Relaxed surfaces of Mg5Pt6Hg (P4/mmm)

Miller indices refer to the conventional cell with roughly a = 2.9 Å, c = 21.7 Å. A slab's termination, or an adsorbate's site, needn't be the most stable one. Unless it was free, the lattice is the bulk crystal's, which may come from another functional.

A (001) slab with SH added as an adsorbate (HHg4Mg20Pt24S), relaxed in r2SCAN with the first 42 atoms held:
50
Lattice="4.2037 4.2037 0 -4.2037 4.2037 0 0 0 35.8005" pbc="T T F"
Hg 0 0 6.033
Hg 0 4.204 6.033
Pt 0 2.102 7.944
Pt -2.102 4.204 7.944
Pt 2.102 4.204 7.944
Pt 0 6.306 7.944
Mg 0 0 9.627
Mg -2.102 2.102 9.605
Mg 2.102 2.102 9.605
Mg 0 4.204 9.627
Pt 0 2.102 11.393
Pt -2.102 4.204 11.393
Pt 2.102 4.204 11.393
Pt 0 6.306 11.393
Mg 0 0 13.137
Mg -2.102 2.102 13.138
Mg 2.102 2.102 13.138
Mg 0 4.204 13.137
Pt 0 2.102 14.903
Pt -2.102 4.204 14.903
Pt 2.102 4.204 14.903
Pt 0 6.306 14.903
Mg -2.102 2.102 16.65
Mg 2.102 2.102 16.65
Mg 0 0 16.651
Mg 0 4.204 16.651
Pt 0 2.102 18.398
Pt -2.102 4.204 18.398
Pt 2.102 4.204 18.398
Pt 0 6.306 18.398
Mg 0 0 20.163
Mg -2.102 2.102 20.163
Mg 2.102 2.102 20.163
Mg 0 4.204 20.163
Pt 0 2.102 21.907
Pt -2.102 4.204 21.907
Pt 2.102 4.204 21.907
Pt 0 6.306 21.907
Mg 0 0 23.696
Mg -2.102 2.102 23.673
Mg 2.102 2.102 23.673
Mg 0 4.204 23.696
Pt -2.102 4.204 25.286
Pt 0.001 2.101 25.352
Pt 0.001 6.306 25.352
Pt 2.097 4.204 25.475
Hg -2.099 2.152 27.234
Hg -2.099 6.256 27.234
S -2.107 4.204 28.915
H -0.771 4.204 29.064

A (001) slab with SH added as an adsorbate (HHg4Mg20Pt24S), relaxed in r2SCAN with the first 42 atoms held:
50
Lattice="4.2037 4.2037 0 -4.2037 4.2037 0 0 0 35.8005" pbc="T T F"
Hg 0 0 6.033
Hg 0 4.204 6.033
Pt 0 2.102 7.944
Pt -2.102 4.204 7.944
Pt 2.102 4.204 7.944
Pt 0 6.306 7.944
Mg 0 0 9.627
Mg -2.102 2.102 9.605
Mg 2.102 2.102 9.605
Mg 0 4.204 9.627
Pt 0 2.102 11.393
Pt -2.102 4.204 11.393
Pt 2.102 4.204 11.393
Pt 0 6.306 11.393
Mg 0 0 13.137
Mg -2.102 2.102 13.138
Mg 2.102 2.102 13.138
Mg 0 4.204 13.137
Pt 0 2.102 14.903
Pt -2.102 4.204 14.903
Pt 2.102 4.204 14.903
Pt 0 6.306 14.903
Mg -2.102 2.102 16.65
Mg 2.102 2.102 16.65
Mg 0 0 16.651
Mg 0 4.204 16.651
Pt 0 2.102 18.398
Pt -2.102 4.204 18.398
Pt 2.102 4.204 18.398
Pt 0 6.306 18.398
Mg 0 0 20.163
Mg -2.102 2.102 20.163
Mg 2.102 2.102 20.163
Mg 0 4.204 20.163
Pt 0 2.102 21.907
Pt -2.102 4.204 21.907
Pt 2.102 4.204 21.907
Pt 0 6.306 21.907
Mg 0 0 23.696
Mg -2.102 2.102 23.673
Mg 2.102 2.102 23.673
Mg 0 4.204 23.696
Pt -0.016 2.098 25.332
Pt -2.106 4.188 25.332
Pt 2.098 4.204 25.374
Pt 0 6.301 25.374
Hg 2.166 2.166 27.237
Hg -2.082 2.122 27.281
S 1.126 1.126 29.15
H 1.799 1.799 30.1
